Relaxed structures from a DFT study of gaseous CHBr; name: bromomethylene

They can include metastable forms and fragments. An ion may have rearranged or come apart. Learned potentials proposed many of the starting structures.

The neutral form of CHBr (1 Br, 1 C and 1 H atoms, singlet), relaxed in ωB97X-D3(BJ):
3
pbc="F F F"
C -0.541 0.129 -0.305
H -0.46 -0.957 -0.11
Br 1.001 0.829 0.415

The cation of CHBr (1 Br, 1 C and 1 H atoms, charge +1, doublet), relaxed in ωB97X-D3(BJ):
3
pbc="F F F"
C 0.228 0.146 -0.309
H 1.145 0.156 0.293
Br -1.373 -0.301 0.016

The anion of CHBr (1 Br, 1 C and 1 H atoms, charge -1, doublet), relaxed in ωB97X-D3(BJ):
3
pbc="F F F"
C -0.655 0.115 -0.342
H -0.454 -0.958 -0.098
Br 1.109 0.843 0.441
